Relaxed structures from a DFT study of an O vacancy near the interface of amorphous Al2O3 on amorphous InGaZnO4

They can include metastable forms and reference structures, such as a clean host or a free molecule. Learned potentials proposed many of the starting structures, and made any amorphous part.

A reaction's end (Al52Ga20H2In20O157Zn20, charge +2), relaxed in r2SCAN:
271
Lattice="11 0 0 0 11 0 0 0 25.6374" pbc="T T T"
Ga 8.475 3.932 0.201
O 7.596 9.5 0.218
O 0.147 9.879 0.329
In 2.659 3.961 0.487
O 5.824 7.174 0.612
Zn 6.835 0.2 0.715
Zn 3.598 0.47 0.772
O 1.44 7.788 0.855
O 9.155 5.495 1.007
In 3.713 7.562 1.04
Ga 5.745 5.281 1.098
O 5.787 3.22 1.173
In 9.345 9.112 1.208
O 3.88 5.447 1.268
In 0.157 6.173 1.256
O 9.121 2.81 1.502
O 3.014 2.16 1.582
Zn 0.037 2.887 1.581
O 3.281 9.723 1.613
O 0.349 0.977 1.72
Zn 1.426 9.528 1.943
O 1.048 4.421 2.126
O 5.529 0.32 2.159
Ga 5.804 2.087 2.565
O 9.709 7.542 2.567
O 8.803 10.59 2.607
O 6.466 5.551 2.856
Zn 8.511 5.796 2.877
O 4.423 7.712 3.071
Ga 10.41 0.323 3.151
Ga 2.878 2.001 3.407
Zn 8.836 2.855 3.438
O 1.128 6.708 3.502
O 0.405 9.713 3.547
In 4.366 9.886 3.477
O 7.187 1.948 3.753
O 4.614 2.675 3.877
Ga 1.395 4.839 3.939
Zn 5.058 4.702 4.009
Ga 10.795 7.924 4.016
O 2.932 0.318 4.085
O 9.313 4.546 4.19
Zn 2.971 7.098 4.233
O 1.67 2.969 4.341
In 6.149 7.374 4.311
O 10.057 1.531 4.447
O 6.187 9.456 4.371
In 7.621 10.951 4.428
O 3.236 5.178 4.525
Zn 1.682 10.148 5.03
O 8.013 6.945 5.063
O 3.047 8.794 5.116
Ga 5.692 2.378 5.529
O 6.214 4.164 5.512
Zn 0.078 2.825 5.611
O 0.825 4.864 5.796
O 10.774 8.044 5.791
O 8.964 10.135 5.798
In 8.299 4.989 5.939
O 6.65 0.931 6.063
O 5.12 6.785 6.085
In 2.757 3.979 6.319
O 4.094 2.262 6.542
In 8.776 8.22 6.718
Zn 0.339 6.438 6.772
O 0.995 10.671 6.759
In 3.961 8.241 6.953
In 9.95 0.443 7.072
Zn 2.732 0.858 7.094
O 1.447 2.494 7.138
O 9.698 2.567 7.091
Zn 5.644 5.352 7.376
O 9.464 6.22 7.389
O 4.201 10.335 7.352
O 1.855 7.545 7.591
O 7.431 4.446 7.776
O 7.019 8.778 7.807
Ga 0.908 9.141 7.835
In 6.366 10.812 7.788
O 3.96 4.471 7.96
O 10.178 8.895 8.444
O 8.356 0.376 8.47
In 8.011 2.567 8.53
Ga 4.326 2.693 8.516
O 5.995 1.893 8.633
In 0.216 3.061 8.757
Zn 8.534 5.521 9.018
O 3.27 1.142 9.074
O 4.215 8.261 9.08
O 10.864 0.988 9.233
O 5.911 6.049 9.282
O 1.951 9.684 9.337
Ga 3.853 10.153 9.258
O 9.444 3.837 9.647
Zn 2.261 7.517 9.582
In 6.314 8.098 9.657
O 5.623 10.407 9.929
Zn 1.565 0.491 9.963
O 1.641 3.88 10.003
Ga 9.985 7.926 10.053
O 8.31 7.075 10.204
In 9.301 0.215 10.439
O 4.477 3.38 10.37
Ga 4.686 5.244 10.364
O 0.461 6.902 10.353
Zn 5.95 1.416 10.565
O 7.878 1.775 10.656
O 3.173 6.334 10.791
Ga 2.821 2.974 11.182
O 9.72 9.352 11.239
O 2.075 1.356 11.579
In 1.17 5.303 11.592
In 9.133 3.051 11.693
O 3.405 9.318 11.778
O 5.4 5.881 12.04
Zn 7.496 6.363 11.976
Ga 4.211 7.47 11.971
O 5.912 8.415 11.975
Zn 5.065 10.297 12.239
O 5.133 1.213 12.271
O 10.989 3.57 12.299
O 10.042 0.985 12.363
O 8.112 4.652 12.468
O 2.766 4.145 12.583
Ga 0.822 1.233 12.89
Ga 9.79 8.947 13.04
O 8.298 7.78 13.251
O 0.536 8.285 13.346
Ga 2.287 9.128 13.257
Zn 4.312 4.834 13.429
O 3.226 7.354 13.495
O 0.471 5.597 13.584
Ga 5.923 1.99 13.69
O 7.79 2.181 13.735
Ga 6.669 8.446 13.793
O 1.474 10.75 13.811
O 5.843 3.798 14.03
Al 0.009 3.963 14.087
Al 7.692 4.07 14.078
O 6.26 10.203 14.063
O 0.593 2.249 14.393
O 9.508 10.041 14.498
Al 0.627 6.985 14.56
In 9.334 1.169 14.787
O 9.367 3.778 14.869
O 7.41 5.593 15.045
O 3.032 9.237 15.095
O 5.704 7.607 15.244
O 4.078 5.682 15.347
Al 3.583 7.506 15.304
O 5.327 1.449 15.399
O 10.186 7.292 15.51
Al 1.84 10.449 15.557
O 1.919 6.754 15.693
Al 6.205 10.934 15.671
O 3.011 3.366 15.8
Al 5.777 5.707 15.839
O 0.638 4.237 15.928
Al 9.787 9.022 15.937
Al 8.65 6.517 15.958
Al 1.333 2.487 16.089
Al 2.384 5.029 16.052
O 7.851 0.35 16.227
O 2.169 0.963 16.309
O 8.169 8.271 16.308
Al 4.571 2.768 16.398
O 0.391 9.699 16.374
O 10.491 1.934 16.638
Al 9.777 3.643 16.698
O 5.715 4.118 16.804
O 5.53 9.755 16.798
Al 6.51 8.221 16.926
O 8.947 5.225 17.146
O 8.069 2.879 17.275
O 3.897 7.671 17.26
O 6.632 6.386 17.402
Al 7.285 4.412 17.614
Al 7.883 1.21 17.776
O 2.328 5.237 17.835
Al 4.151 9.322 17.8
O 2.676 10.148 17.766
O 4.24 1.923 17.909
Al 2.584 1.037 18.14
O 1.523 2.603 18.059
Al 0.926 9.587 18.087
Al 2.69 6.878 18.307
O 1.277 7.888 18.532
O 6.463 0.561 18.639
Al 10.852 1.839 18.6
O 10.347 3.658 18.565
O 6.787 8.507 18.707
O 10.184 9.138 18.674
O 0.825 0.241 18.829
O 9.275 0.909 18.816
Al 1.202 4.255 18.831
Al 7.249 6.804 19.141
O 9.005 6.809 19.34
Al 5.07 1.517 19.439
O 7.525 4.743 19.361
Al 10.69 7.506 19.407
Al 9.445 5.03 19.459
O 0.24 5.678 19.616
O 4.564 9.359 19.587
Al 6.386 9.988 19.746
Al 9.474 10.39 19.681
O 3.314 0.888 19.907
O 3.533 6.708 19.86
O 0.47 2.001 20.436
O 5.973 2.814 20.412
O 2.159 4.09 20.364
O 6.008 6.394 20.358
O 7.978 10.209 20.508
Al 4.87 7.771 20.65
Al 0.975 0.269 20.697
Al 6.16 4.634 20.791
O 5.563 0.35 20.89
O 2.03 9.784 20.857
Al 3.736 10.438 20.935
Al 3.048 5.471 21.025
O 0.043 7.676 21.127
O 10.422 10.505 21.11
O 9.572 4.83 21.253
O 6.21 8.771 21.416
Al 1.431 2.95 21.517
Al 0.147 5.821 21.643
Al 6.545 1.667 21.725
O 4.45 4.588 21.68
Al 1.667 8.22 21.792
O 3.661 8.282 21.931
O 1.889 6.348 22.013
Al 7.595 9.571 22.095
O 8.235 2.174 22.27
Al 8.719 3.89 22.44
O 7.138 4.727 22.354
O 1.014 0.558 22.531
O 2.759 2.405 22.62
O 0.577 4.047 22.568
O 3.86 10.873 22.761
Al 4.202 3.357 22.931
Al 10.64 10.306 22.851
O 7.076 0.072 23.046
O 9.087 9.141 22.96
O 5.624 2.311 23.111
Al 2.479 0.782 23.372
O 10.455 6.356 23.355
O 0.825 8.967 23.36
Al 4.32 7.982 23.522
O 5.111 6.474 23.59
Al 6.626 5.73 23.722
Al 5.362 10.856 23.702
Al 8.383 1.203 23.804
Al 9.361 7.649 23.825
H 0.178 6.176 24.005
O 9.371 3.791 24.136
O 7.697 7.13 24.098
O 5.57 9.144 24.123
O 9.947 0.45 24.18
Al 0.176 3.833 24.246
O 4.156 3.532 24.683
O 3.124 8.289 24.731
O 2.046 0.085 24.964
Al 1.533 9.016 24.999
Al 5.739 2.603 25.056
O 6.797 4.624 25.14
Al 6.664 8.2 25.145
O 5.1 0.803 25.168
O 7.469 1.842 25.167
O 0.672 2.452 25.216
O 0.993 5.098 25.176
H 9.845 7.843 25.393
Al 0.352 0.682 25.531

A reaction's end (Al52Ga20H2In20O157Zn20, charge +2), relaxed in r2SCAN:
271
Lattice="11 0 0 0 11 0 0 0 25.6374" pbc="T T T"
O 7.689 9.505 0.21
Ga 8.536 4.003 0.257
O 0.083 9.799 0.287
In 2.732 3.982 0.525
Zn 6.848 0.204 0.634
O 5.947 7.23 0.576
Zn 3.598 0.484 0.785
O 1.495 7.805 0.859
O 9.258 5.571 0.987
In 3.813 7.616 1.022
O 5.799 3.253 1.145
Ga 5.817 5.339 1.066
O 3.954 5.505 1.27
In 0.286 6.148 1.272
In 9.336 9.204 1.329
Zn 0.127 2.85 1.538
O 9.192 2.865 1.526
O 3.017 2.16 1.606
O 3.307 9.745 1.626
O 0.361 0.913 1.695
Zn 1.443 9.532 1.927
O 5.59 0.343 2.136
O 1.097 4.386 2.179
Ga 5.875 2.114 2.539
O 9.737 7.589 2.568
O 8.83 10.667 2.693
O 6.525 5.588 2.837
Zn 8.561 5.847 2.866
O 4.484 7.751 3.063
Ga 10.466 0.357 3.196
Ga 2.941 2.023 3.436
Zn 8.892 2.897 3.454
O 1.148 6.71 3.49
O 0.444 9.728 3.55
In 4.417 9.923 3.473
O 7.228 1.998 3.767
O 4.675 2.7 3.858
Zn 5.095 4.735 3.973
Ga 1.427 4.839 3.97
Ga 10.834 7.939 4.024
O 2.986 0.337 4.108
O 9.34 4.605 4.187
Zn 3.011 7.115 4.197
In 6.187 7.412 4.32
O 10.127 1.601 4.446
O 1.754 2.979 4.408
O 6.218 9.501 4.403
In 7.647 0.005 4.476
O 3.273 5.206 4.521
Zn 1.728 10.165 5.035
O 8.051 6.996 5.063
O 3.074 8.796 5.103
Ga 5.732 2.425 5.522
O 6.235 4.215 5.497
Zn 0.131 2.821 5.657
O 0.853 4.876 5.813
O 10.803 8.062 5.797
O 9.004 10.175 5.826
In 8.312 5.033 5.929
O 6.702 0.999 6.102
O 5.162 6.812 6.089
In 2.793 3.996 6.327
O 4.135 2.287 6.543
In 8.796 8.252 6.726
Zn 0.352 6.447 6.782
O 1.028 10.687 6.761
In 3.983 8.255 6.944
Zn 2.764 0.882 7.092
O 9.733 2.554 7.123
In 9.983 0.433 7.153
O 1.484 2.512 7.173
O 4.225 10.355 7.338
Zn 5.666 5.375 7.381
O 9.476 6.249 7.394
O 1.878 7.549 7.585
O 7.45 4.46 7.761
O 7.035 8.8 7.814
Ga 0.934 9.143 7.817
In 6.384 10.835 7.8
O 3.988 4.491 7.97
O 10.202 8.927 8.439
O 8.363 0.385 8.513
In 8.02 2.58 8.528
Ga 4.343 2.71 8.528
O 6.01 1.91 8.656
In 0.226 3.068 8.782
Zn 8.535 5.541 9.016
O 3.285 1.149 9.079
O 4.228 8.278 9.069
Ga 3.869 10.173 9.239
O 10.87 0.994 9.277
O 5.928 6.059 9.296
O 1.971 9.69 9.324
O 9.439 3.855 9.641
Zn 2.27 7.542 9.58
In 6.317 8.117 9.663
O 5.627 10.421 9.931
Zn 1.582 0.482 9.973
O 1.657 3.892 10.002
Ga 9.991 7.952 10.047
O 8.318 7.098 10.201
O 0.466 6.926 10.344
O 4.474 3.391 10.379
Ga 4.684 5.255 10.365
In 9.297 0.241 10.492
Zn 5.951 1.423 10.585
O 7.877 1.792 10.681
O 3.169 6.349 10.781
Ga 2.816 2.97 11.192
O 9.726 9.368 11.249
O 2.059 1.353 11.591
In 1.176 5.324 11.584
In 9.122 3.091 11.686
O 3.366 9.319 11.805
O 5.382 5.897 12.046
Zn 7.466 6.369 11.963
Ga 4.185 7.48 11.981
O 5.879 8.431 11.963
O 5.091 1.226 12.271
O 10.97 3.611 12.26
Zn 5.016 10.309 12.259
O 10.024 1.007 12.448
O 8.06 4.655 12.457
O 2.756 4.158 12.572
Ga 0.831 1.211 12.927
Ga 9.759 8.922 13.043
O 8.255 7.777 13.234
Ga 2.249 9.111 13.283
Zn 4.278 4.859 13.431
O 0.498 8.266 13.363
O 3.192 7.335 13.502
O 0.494 5.594 13.587
Ga 5.86 2.007 13.702
O 7.723 2.177 13.748
Ga 6.627 8.441 13.783
O 1.425 10.722 13.857
O 5.804 3.816 14.027
Al 0.021 3.962 14.057
Al 7.664 4.059 14.066
O 6.205 10.195 14.058
O 0.733 2.331 14.344
O 9.467 10.006 14.502
Al 0.585 6.97 14.581
In 9.258 1.128 14.76
O 9.364 3.76 14.814
O 7.386 5.564 15.055
O 2.999 9.217 15.106
O 5.662 7.594 15.226
Al 3.541 7.491 15.319
O 5.268 1.438 15.401
O 4.029 5.677 15.358
O 10.129 7.254 15.516
Al 1.806 10.41 15.61
O 1.871 6.757 15.722
Al 6.141 10.92 15.669
O 2.981 3.368 15.833
Al 5.736 5.678 15.818
O 0.598 4.232 15.944
Al 9.738 8.989 15.936
Al 8.595 6.494 15.998
Al 1.326 2.473 16.069
Al 2.342 5.027 16.073
O 7.796 0.306 16.212
O 2.155 0.943 16.312
O 8.124 8.255 16.317
Al 4.52 2.739 16.42
O 0.344 9.636 16.408
O 10.471 1.881 16.541
Al 9.777 3.602 16.636
O 5.666 4.086 16.784
O 5.467 9.739 16.794
Al 6.456 8.21 16.913
O 8.045 2.831 17.215
O 8.908 5.166 17.151
O 3.825 7.656 17.279
O 6.573 6.378 17.359
Al 7.233 4.34 17.572
Al 7.854 1.175 17.754
Al 4.102 9.3 17.816
O 2.614 10.109 17.759
O 4.205 1.897 17.938
O 2.279 5.24 17.853
Al 2.541 1.014 18.143
O 1.49 2.571 18.053
Al 0.857 9.533 18.129
Al 2.616 6.882 18.348
O 10.34 3.612 18.473
O 6.434 0.557 18.625
Al 10.836 1.81 18.603
O 1.211 7.886 18.718
O 6.705 8.48 18.701
O 10.11 9.093 18.729
O 0.781 0.192 18.833
O 9.259 0.891 18.783
Al 1.138 4.246 18.811
Al 7.149 6.752 19.098
O 8.892 6.743 19.245
O 7.41 4.709 19.297
Al 9.367 4.963 19.299
Al 5.064 1.529 19.462
Al 10.527 7.458 19.496
O 0.154 5.69 19.565
O 4.508 9.352 19.604
Al 6.347 9.982 19.741
Al 9.444 10.398 19.695
O 3.199 0.891 19.927
O 3.506 6.706 19.868
O 0.452 1.952 20.428
O 2.074 4.096 20.365
O 5.974 6.381 20.376
O 5.938 2.801 20.463
O 7.935 10.256 20.498
Al 0.99 0.228 20.694
Al 4.854 7.759 20.652
Al 6.136 4.613 20.797
O 5.487 0.359 20.857
O 2.05 9.718 20.901
Al 3.742 10.492 20.923
O 9.582 4.483 20.981
Al 2.957 5.488 21.017
O 10.443 10.439 21.098
O 10.387 7.434 21.337
O 6.184 8.793 21.403
Al 1.418 2.895 21.506
Al 10.964 5.603 21.619
O 4.367 4.62 21.69
Al 6.58 1.663 21.809
O 1.667 6.413 21.86
Al 1.821 8.23 21.919
O 3.675 8.137 22.007
Al 7.53 9.68 22.111
O 8.236 2.294 22.309
O 7.151 4.785 22.321
O 1.008 0.52 22.528
Al 8.807 4.082 22.471
O 2.757 2.382 22.626
O 0.573 3.988 22.573
Al 9.3 7.41 22.836
O 3.832 10.831 22.762
Al 4.177 3.385 22.944
O 9.042 9.182 22.922
Al 10.583 10.3 22.86
O 6.961 0.149 22.963
O 5.616 2.384 23.134
O 9.789 5.739 23.111
O 0.814 8.906 23.335
Al 2.465 0.763 23.383
Al 4.397 7.942 23.579
Al 6.68 5.765 23.705
O 5.112 6.407 23.692
Al 5.347 10.845 23.689
Al 8.647 1.65 23.925
O 7.727 7.213 23.865
O 5.62 9.145 24.128
O 9.978 0.49 24.197
O 9.394 3.431 24.228
Al 0.214 3.852 24.272
O 4.159 3.544 24.7
O 3.155 8.303 24.724
O 2.02 0.004 24.96
Al 5.722 2.573 25.04
H 10.179 7.769 25.024
Al 1.544 8.999 24.986
O 5.052 0.798 25.146
Al 6.813 8.214 25.056
O 7.439 1.824 25.203
O 0.733 2.417 25.207
O 6.923 4.714 25.162
O 1.077 5.038 25.24
H 9.734 7.168 25.154
Al 0.348 0.649 25.508

A reaction's end (Al52Ga20H2In20O157Zn20, charge +2), relaxed in r2SCAN:
271
Lattice="11 0 0 0 11 0 0 0 25.6374" pbc="T T T"
Ga 8.446 3.972 0.17
O 7.504 9.495 0.228
O 0.117 9.908 0.416
In 2.655 3.948 0.501
O 5.73 7.159 0.606
Zn 3.509 0.497 0.732
Zn 6.865 0.238 0.754
O 1.41 7.817 0.943
O 9.098 5.532 1.007
Ga 5.707 5.273 1.089
In 3.642 7.532 1.065
O 5.708 3.215 1.151
In 0.116 6.179 1.228
In 9.284 9.095 1.177
O 3.852 5.42 1.314
O 9.089 2.855 1.484
O 2.971 2.159 1.605
Zn 0.014 2.936 1.555
O 3.236 9.768 1.604
O 0.299 1.028 1.735
Zn 1.391 9.582 2.027
O 0.969 4.46 2.2
O 5.655 0.298 2.309
O 8.718 10.667 2.484
Ga 5.768 2.123 2.568
O 9.639 7.574 2.596
O 6.431 5.552 2.843
Zn 8.481 5.837 2.902
Ga 10.316 0.345 3.117
O 4.331 7.716 3.077
Ga 2.809 2.038 3.436
Zn 8.826 2.925 3.418
In 4.26 9.891 3.494
O 1.057 6.764 3.569
O 0.316 9.765 3.583
O 7.183 2.046 3.723
O 4.564 2.693 3.877
Zn 4.997 4.717 3.981
Ga 1.345 4.899 3.978
Ga 10.712 7.975 4.045
O 2.842 0.345 4.08
O 9.329 4.58 4.216
In 7.378 10.946 4.202
Zn 2.891 7.132 4.263
In 6.055 7.346 4.322
O 1.639 3.028 4.398
O 10.059 1.527 4.485
O 3.202 5.218 4.547
O 6.026 9.415 4.45
O 7.933 6.926 5.049
O 2.942 8.843 5.114
Zn 1.599 10.217 5.083
Ga 5.635 2.442 5.534
O 6.167 4.219 5.5
O 8.784 10.081 5.515
Zn 0.082 3.003 5.659
O 10.67 8.126 5.826
O 6.55 0.934 5.94
O 0.831 4.971 5.859
In 8.278 4.994 5.958
O 5.033 6.845 6.12
In 2.756 4.071 6.383
In 9.761 0.596 6.511
O 4.073 2.333 6.588
In 8.671 8.259 6.657
Zn 0.283 6.543 6.819
O 0.82 10.783 6.761
In 3.858 8.316 6.949
O 9.668 2.683 7.009
Zn 2.655 0.968 7.162
O 1.43 2.583 7.189
O 4.104 10.423 7.316
Zn 5.63 5.432 7.388
O 9.4 6.299 7.411
O 1.737 7.707 7.635
In 6.318 10.849 7.68
O 7.388 4.466 7.779
O 7.009 8.839 7.814
Ga 0.795 9.315 7.922
O 3.98 4.532 8.006
O 8.404 0.44 8.144
In 8.045 2.581 8.502
O 6.039 1.899 8.629
Ga 4.378 2.745 8.552
O 10.089 9.051 8.623
In 0.214 3.088 8.837
Zn 8.487 5.538 9.035
O 3.284 1.208 9.135
O 4.172 8.35 9.056
Ga 3.843 10.248 9.228
O 5.917 6.134 9.283
O 1.927 9.793 9.371
O 10.91 1.134 9.527
O 9.387 3.824 9.64
Zn 2.257 7.634 9.606
In 6.282 8.173 9.677
O 5.657 10.423 9.824
O 1.701 3.922 10.003
In 9.321 10.938 9.995
Zn 1.596 0.537 10.15
O 8.309 7.087 10.236
Ga 9.981 7.91 10.151
O 4.546 3.435 10.37
Ga 4.702 5.299 10.366
O 0.496 6.954 10.402
Zn 6.074 1.303 10.553
O 8.03 1.514 10.588
O 3.207 6.426 10.781
Ga 2.884 3.007 11.168
O 9.769 9.387 11.31
In 1.27 5.373 11.611
O 2.164 1.422 11.718
In 9.163 2.861 11.699
O 3.396 9.363 11.84
O 5.441 5.934 12.038
Zn 7.533 6.277 11.968
Ga 4.231 7.518 11.998
O 5.905 8.488 11.956
O 10.916 3.781 12.172
O 5.22 1.24 12.252
O 8.105 4.53 12.408
Zn 5.024 10.339 12.378
O 2.863 4.228 12.514
O 10.138 1.152 12.784
Ga 0.961 1.31 13.087
Ga 9.814 8.919 13.102
O 8.322 7.728 13.217
Ga 2.289 9.129 13.319
Zn 4.358 4.883 13.432
O 0.566 8.254 13.431
O 3.248 7.349 13.525
Ga 5.942 2.048 13.697
O 7.799 2.206 13.809
O 0.74 5.566 13.752
Ga 6.714 8.432 13.761
Al 0.002 4.007 13.918
O 1.519 10.765 13.909
O 5.873 3.85 14.057
Al 7.765 4.068 14.075
O 6.277 10.186 14.051
O 0.981 2.618 14.361
O 9.487 9.928 14.581
Al 0.711 6.986 14.695
In 9.319 1.06 14.79
O 9.487 3.899 14.86
O 7.473 5.578 15.047
O 3.116 9.241 15.111
O 5.738 7.6 15.21
Al 3.688 7.518 15.317
O 5.331 1.439 15.376
O 4.131 5.691 15.35
O 10.244 7.234 15.618
Al 1.94 10.448 15.638
Al 6.213 10.925 15.651
Al 5.835 5.649 15.821
O 3.066 3.389 15.855
O 2.012 6.797 15.856
Al 8.689 6.463 16.023
Al 1.377 2.527 16.123
Al 2.502 5.042 16.12
Al 9.822 8.97 16.052
O 7.849 0.295 16.227
O 2.223 1.001 16.312
O 8.192 8.208 16.338
Al 4.603 2.746 16.406
O 0.459 9.678 16.357
O 10.521 1.894 16.452
O 0.708 4.268 16.455
Al 9.835 3.593 16.709
O 5.751 4.08 16.801
O 5.564 9.751 16.782
Al 6.515 8.189 16.908
O 8.084 2.813 17.229
O 8.938 5.157 17.219
O 4.011 7.687 17.289
O 6.64 6.36 17.379
Al 7.303 4.33 17.627
O 2.716 10.166 17.709
Al 7.915 1.16 17.763
Al 4.201 9.347 17.802
O 4.286 1.903 17.912
O 2.631 5.208 17.904
Al 2.629 1.042 18.148
O 1.518 2.516 18.13
Al 0.958 9.595 18.059
Al 2.699 6.909 18.201
Al 1.129 4.307 18.485
O 1.35 7.959 18.534
O 10.154 9.07 18.526
O 6.495 0.528 18.641
O 10.265 3.484 18.613
Al 10.885 1.79 18.743
O 6.787 8.481 18.693
O 9.321 0.817 18.771
O 0.836 0.174 18.875
O 0.108 5.728 18.922
Al 7.218 6.765 19.124
Al 9.472 5.028 19.346
Al 10.676 7.423 19.258
Al 5.108 1.479 19.434
O 7.502 4.711 19.364
O 8.941 6.819 19.43
O 4.602 9.358 19.581
Al 9.484 10.288 19.63
Al 6.423 9.965 19.722
O 3.366 0.869 19.898
O 3.285 6.889 19.954
O 5.86 6.322 20.236
O 1.894 4.181 20.264
O 6.005 2.761 20.401
O 7.998 10.222 20.506
O 0.428 1.853 20.553
Al 4.921 7.782 20.636
Al 0.973 0.12 20.735
Al 6.144 4.582 20.734
O 2.119 9.707 20.766
O 5.586 0.303 20.903
Al 2.995 5.374 20.931
O 0.274 7.472 20.938
Al 3.791 10.443 20.944
O 10.44 10.282 21.073
O 9.726 4.815 21.166
Al 2.036 7.921 21.159
O 6.286 8.692 21.372
Al 1.33 3.007 21.456
O 4.386 4.471 21.561
Al 6.547 1.644 21.739
Al 0.189 5.843 21.916
O 3.754 8.311 21.906
O 2.01 6.267 22.078
Al 7.583 9.57 22.083
O 8.229 2.203 22.282
O 7.148 4.763 22.281
Al 8.759 3.942 22.368
O 2.654 2.36 22.546
O 0.995 0.296 22.561
O 0.594 4.074 22.632
O 3.848 10.896 22.773
Al 4.12 3.297 22.885
Al 10.55 10.204 22.852
O 9.017 9.088 22.982
O 7.051 0.068 23.052
O 5.584 2.303 23.096
Al 2.422 0.751 23.353
O 10.412 6.5 23.353
H 0.351 7.897 23.398
O 5.005 6.385 23.545
Al 4.235 7.913 23.532
O 0.615 8.851 23.572
Al 6.546 5.691 23.683
Al 5.335 10.83 23.736
Al 8.361 1.214 23.803
Al 9.21 7.567 23.86
O 9.345 3.88 24.11
O 7.559 7.097 24.131
O 5.497 9.101 24.096
O 9.896 0.405 24.17
Al 0.151 3.924 24.295
O 4.082 3.47 24.644
O 3.061 8.273 24.751
O 1.991 0.073 24.968
Al 5.703 2.603 25.033
O 6.73 4.591 25.108
Al 1.513 9.04 25.124
O 5.088 0.781 25.213
O 7.442 1.85 25.162
O 0.571 2.448 25.192
Al 6.575 8.2 25.163
O 1.05 5.052 25.289
H 9.703 7.847 25.438
Al 0.28 0.693 25.538
